Relaxed surfaces of Ni2As (Cmc21)

Miller indices refer to the conventional cell with roughly a = 3.2 Å, b = 15.1 Å, c = 6.0 Å. A slab's termination, or an adsorbate's site, needn't be the most stable one. Unless it was free, the lattice is the bulk crystal's, which may come from another functional.

A (131) slab (20 As and 40 Ni atoms), relaxed in r2SCAN with the first 24 atoms held:
60
Lattice="6.8007 0 0 2.3113 8.6857 0 0 0 25.8102" pbc="T T F"
Ni 1.536 0.876 10.831
As 3.366 2.576 10.814
Ni 2.866 7.163 10.98
As 5.996 0.361 11.198
Ni 7.068 6.995 11.383
As 6.895 4.442 11.948
Ni 4.726 3.737 12.314
Ni 4.801 7.796 12.54
Ni 6.661 2.074 12.579
Ni 4.166 1.226 12.663
Ni 2.127 3.478 12.667
As 3.495 5.713 12.665
As 1.825 1.177 13.293
Ni 2.307 8.162 13.31
Ni 8.126 5.764 13.459
As 6.766 7.647 13.677
Ni 5.527 5.595 13.862
As 5.355 3.043 14.427
Ni 3.185 2.337 14.793
Ni 3.26 6.396 15.019
Ni 5.12 0.675 15.058
Ni 0.586 2.079 15.146
As 1.954 4.313 15.144
Ni 4.937 8.512 15.142
As 2.891 6.964 7.134
Ni 7.46 6.343 7.64
As 6.441 8.459 7.673
Ni 2.536 4.721 7.814
Ni 5.339 1.697 7.928
Ni 6.962 3.89 7.913
As 4.666 3.854 7.955
Ni 4.93 6.106 7.97
As 0.722 1.725 8.492
Ni 2.991 2.197 8.481
Ni 4.268 8.437 8.485
Ni 8.549 8.267 8.913
As 1.611 5.799 9.624
Ni 6.237 5.1 9.874
Ni 4.032 0.459 9.998
Ni 1.37 3.42 10.071
Ni 3.743 4.808 10.091
Ni 5.668 2.632 10.195
As 5.048 7.097 10.207
Ni 7.623 6.757 15.792
As 2.612 8.464 15.789
Ni 6.619 4.28 16.044
As 5.255 6.277 16.134
Ni 3.986 4.307 16.27
As 3.894 1.529 16.994
Ni 1.701 0.919 17.215
Ni 1.867 5.162 17.421
Ni 6.019 7.979 17.418
Ni 5.974 0.658 17.626
Ni 3.478 7.13 17.599
As 7.357 2.797 17.829
Ni 5.205 3.162 18.004
Ni 6.154 5.506 18.114
Ni 2.746 3.041 18.226
As 7.925 7.124 18.349
As 3.914 4.982 18.694

A (131) slab (20 As and 40 Ni atoms), relaxed in r2SCAN with the first 18 atoms held:
60
Lattice="6.8007 0 0 2.3113 8.6857 0 0 0 26.1905" pbc="T T F"
Ni 7.567 6.762 11.396
As 2.596 8.463 11.379
Ni 6.585 4.364 11.545
As 5.226 6.248 11.763
Ni 3.987 4.195 11.948
As 3.814 1.643 12.513
Ni 1.644 0.937 12.879
Ni 1.719 4.997 13.105
Ni 5.89 7.961 13.144
Ni 5.846 0.679 13.232
As 7.214 2.913 13.23
Ni 3.396 7.112 13.228
Ni 6.026 5.363 13.875
As 7.855 7.063 13.858
Ni 5.044 2.964 14.024
As 3.685 4.848 14.242
Ni 2.446 2.796 14.427
As 2.273 0.243 14.992
As 7.251 4.258 7.353
Ni 6.327 6.28 7.366
Ni 4.995 4.052 8.039
As 7.514 8.249 7.951
Ni 6.684 2.155 8.198
As 3.941 6.147 8.206
Ni 4.226 1.673 8.284
Ni 2.371 3.598 8.434
Ni 5.34 8.034 8.619
As 1.971 1.339 8.733
Ni 8.298 5.949 8.86
Ni 2.765 8.22 8.968
Ni 5.829 5.821 9.654
As 5.416 3 10.01
Ni 5.114 0.426 10.32
Ni 3.241 2.35 10.453
Ni 3.311 6.392 10.571
Ni 0.681 2.043 10.697
As 1.96 4.445 10.677
Ni 4.886 8.61 10.852
Ni 2.426 8.18 15.458
Ni 6.987 3.593 15.554
Ni 1.817 5.689 15.63
As 5.662 1.494 15.707
Ni 4.29 6.516 15.702
Ni 6.611 7.991 15.698
As 6.322 5.686 16.327
Ni 4.59 3.923 16.359
Ni 3.534 1.517 16.591
As 2.18 3.51 16.686
Ni 0.913 1.478 16.824
Ni 7.802 6.884 17.689
As 3.136 7.634 17.686
Ni 3.051 5.321 17.797
Ni 5.586 2.261 18.062
Ni 7.199 4.367 18.106
Ni 5.274 6.704 18.147
As 4.422 0.107 18.331
Ni 2.231 0.48 18.588
Ni 3.128 2.833 18.647
As 4.898 4.417 18.826
As 0.883 2.243 19.146

A (150) slab (20 As and 40 Ni atoms), relaxed in r2SCAN with the first 21 atoms held:
60
Lattice="5.9808 0 0 0 11.077 0 0 0 24.6937" pbc="T T F"
Ni 2.745 5.335 10.477
Ni 5.736 8.107 11.073
As 1.199 1.777 11.411
Ni 5.976 10.665 11.44
Ni 0.667 4.117 11.545
Ni 4.945 2.07 11.725
As 4.336 4.449 11.9
As 1.346 6.628 11.861
Ni 1.955 9.007 12.036
Ni 3.657 6.96 12.216
Ni 2.985 0.411 12.32
As 4.19 9.3 12.35
Ni 2.745 2.97 12.688
Ni 5.736 5.742 13.283
As 1.199 10.489 13.621
Ni 5.976 8.3 13.65
Ni 0.667 1.752 13.755
Ni 4.945 10.782 13.935
As 4.336 2.084 14.11
As 1.346 4.263 14.071
Ni 1.955 6.642 14.246
As 1.009 6.556 7.043
As 4.181 3.713 7.15
Ni 0.376 4.307 7.123
As 1.262 0.664 7.316
As 4.074 9.336 7.472
Ni 4.739 6.127 7.591
Ni 2.236 2.658 7.729
Ni 3.543 0.489 7.755
Ni 2.572 5.141 8.038
Ni 5.62 2.105 8.254
Ni 5.882 8.202 8.333
Ni 2.627 7.665 8.354
Ni 5.758 10.64 8.653
As 1.048 3.863 9.265
Ni 4.77 4.313 9.456
Ni 0.649 6.187 9.51
Ni 1.969 0.452 9.716
As 4.311 6.855 9.725
As 1.383 9.273 9.723
As 4.295 0.838 9.905
Ni 3.727 9.477 9.887
Ni 2.963 2.788 10.172
Ni 3.725 4.62 14.395
Ni 3.098 9.064 14.388
As 4.216 6.996 14.541
Ni 2.724 0.484 15
Ni 5.754 3.376 15.562
Ni 5.717 5.786 15.8
Ni 0.59 10.466 15.855
Ni 3.149 2.718 16.042
Ni 5.595 8.239 16.087
Ni 4.922 1.112 16.155
Ni 1.914 4.827 16.258
As 4.173 10.053 16.324
As 1.171 1.634 16.394
Ni 2.145 8.903 16.518
Ni 3.487 6.733 16.655
As 4.171 4.519 16.972
As 1.235 6.93 17.115

A (111) slab (16 As and 32 Ni atoms), relaxed in r2SCAN with the first 19 atoms held:
48
Lattice="6.8007 0 0 0.7704 7.6962 0 0 0 24.8991" pbc="T T F"
As 1.825 1.013 10.401
Ni 3.26 6.51 10.353
As 5.355 3.144 10.873
Ni 0.766 7.104 10.964
As 1.954 4.578 11.143
Ni 3.185 2.594 11.447
As 5.226 6.736 11.478
Ni 0.586 2.463 11.864
Ni 6.585 4.882 11.878
Ni 5.12 1.106 12.233
Ni 3.987 4.852 12.314
Ni 2.625 0.329 12.586
As 0.284 0.486 13.198
Ni 1.719 5.983 13.151
As 3.814 2.618 13.671
Ni 6.026 6.578 13.761
As 0.413 4.052 13.94
Ni 1.644 2.068 14.245
As 3.685 6.209 14.275
Ni 5.593 1.41 7.431
As 3.294 1.539 7.466
Ni 4.735 7.116 7.894
As 6.755 3.49 8.11
Ni 1.589 0.014 8.292
As 3.499 5.271 8.277
As 6.893 7.143 8.488
Ni 4.5 3.2 8.701
Ni 2.035 2.838 8.974
Ni 1.327 5.267 9.029
Ni 5.565 5.322 9.507
Ni 6.595 1.581 9.568
Ni 4.139 0.902 9.838
Ni 5.915 1.943 14.535
Ni 5.058 4.306 14.744
Ni 3.709 0.582 14.836
Ni 2.455 4.402 15.171
Ni 1.853 7.589 15.294
Ni 7.152 5.694 15.789
As 5.579 0.256 16.26
Ni 4.745 6.216 16.368
Ni 4.392 2.279 16.48
Ni 0.472 1.975 16.626
Ni 2.635 0.483 17.003
As 5.835 4.052 16.992
As 2.382 6.143 17.171
Ni 1.205 4.205 17.504
Ni 3.662 4.321 17.532
As 2.475 2.448 17.938

A (130) slab (16 As and 32 Ni atoms), relaxed in r2SCAN with the first 18 atoms held:
48
Lattice="5.9808 0 0 0 8.988 0 0 0 24.8274" pbc="T T F"
Ni 4.945 3.717 10.392
Ni 5.976 1.242 10.726
Ni 5.736 7.659 10.999
Ni 2.745 4.826 11.104
Ni 2.985 2.256 11.377
Ni 1.955 8.768 11.711
As 4.19 0.142 11.944
As 1.346 6.419 12.127
Ni 0.667 3.908 12.438
Ni 3.657 6.828 12.389
As 4.336 4.317 12.701
As 1.199 1.607 12.884
Ni 4.945 1.968 13.116
Ni 5.976 8.481 13.45
Ni 5.736 5.911 13.723
Ni 2.745 3.077 13.828
Ni 2.985 0.507 14.101
Ni 1.955 7.02 14.435
As 1.189 4.864 7.345
As 4.344 7.616 7.359
Ni 0.491 7.012 7.65
Ni 4.867 5.129 8.017
Ni 0.241 2.93 8.246
Ni 5.645 0.306 8.367
Ni 2.756 6.376 8.445
Ni 2.833 3.893 8.711
As 4.191 1.989 8.864
Ni 2.004 1.422 9.142
As 1.411 8.198 9.346
Ni 3.67 8.512 9.674
Ni 0.719 5.565 9.755
As 4.376 6.074 10.055
As 1.2 3.282 10.265
As 4.19 7.455 14.562
As 1.385 4.663 14.772
Ni 3.709 5.171 15.073
Ni 0.68 2.225 15.153
As 4.402 2.539 15.481
Ni 4.994 0.326 15.685
As 1.201 8.748 15.963
Ni 5.823 6.844 16.117
Ni 5.746 4.361 16.382
Ni 2.654 1.443 16.461
Ni 3.231 7.807 16.582
Ni 1.876 5.608 16.81
Ni 3.481 3.725 17.178
As 1.354 3.121 17.469
As 4.18 5.872 17.483

A (112) slab (20 As and 40 Ni atoms), relaxed in r2SCAN with the first 24 atoms held:
60
Lattice="7.7347 0 0 -1.3548 8.7092 0 0 0 24.7167" pbc="T T F"
Ni 0.933 2.059 10.442
Ni 4.836 0.921 10.453
As 3.395 7.321 10.46
Ni 1.155 8.642 10.774
Ni 1.544 6.072 11.205
As 2.307 3.895 11.338
As 5.868 4.549 11.754
As 0.512 0.459 12.004
Ni 6.468 2.213 12.004
Ni 3.87 5.808 12.21
Ni -0.765 6.751 12.177
Ni 4.77 8.319 12.242
As 4.073 0.912 12.634
Ni 4.159 3.222 12.627
Ni 0.255 4.36 12.615
Ni 1.832 2.234 12.948
Ni 0.866 8.373 13.379
As 1.63 6.196 13.511
As 5.19 6.85 13.928
As -0.165 2.76 14.178
Ni 5.791 4.514 14.178
Ni 7.647 0.343 14.351
Ni 5.447 1.911 14.415
Ni 3.193 8.109 14.384
As 2.303 8.272 7.178
As 5.904 8.646 7.292
As 0.426 4.509 7.54
Ni 6.537 6.353 7.851
Ni 5.315 1.108 7.979
Ni 0.32 2.081 8.007
Ni 6.045 3.89 8.112
As 4.081 5.033 8.227
Ni 4.14 7.329 8.273
Ni 0.274 8.54 8.294
Ni 1.794 6.298 8.432
Ni 2.167 3.765 8.945
As 2.964 1.561 9.073
As 6.484 2.307 9.643
As -0.129 6.871 9.823
Ni 5.831 8.605 9.778
Ni 4.423 3.518 10.045
Ni -0.044 4.483 10.006
Ni 5.418 5.997 10.071
As 3.402 3.236 14.825
Ni -0.395 6.654 14.806
Ni 3.379 5.591 14.944
Ni 1.021 4.494 15.016
Ni 1.62 1.819 15.486
As 1.295 8.489 15.89
Ni 5.319 6.492 16.267
Ni 3.996 1.608 16.399
Ni 7.242 2.832 16.418
As 6.183 0.766 16.488
Ni 4.934 3.965 16.48
Ni -0.888 8.383 16.557
As -0.634 5.118 16.679
Ni 1.386 6.264 16.652
Ni 2.384 3.777 16.83
Ni 3.316 7.809 16.795
As 3.5 5.628 17.496
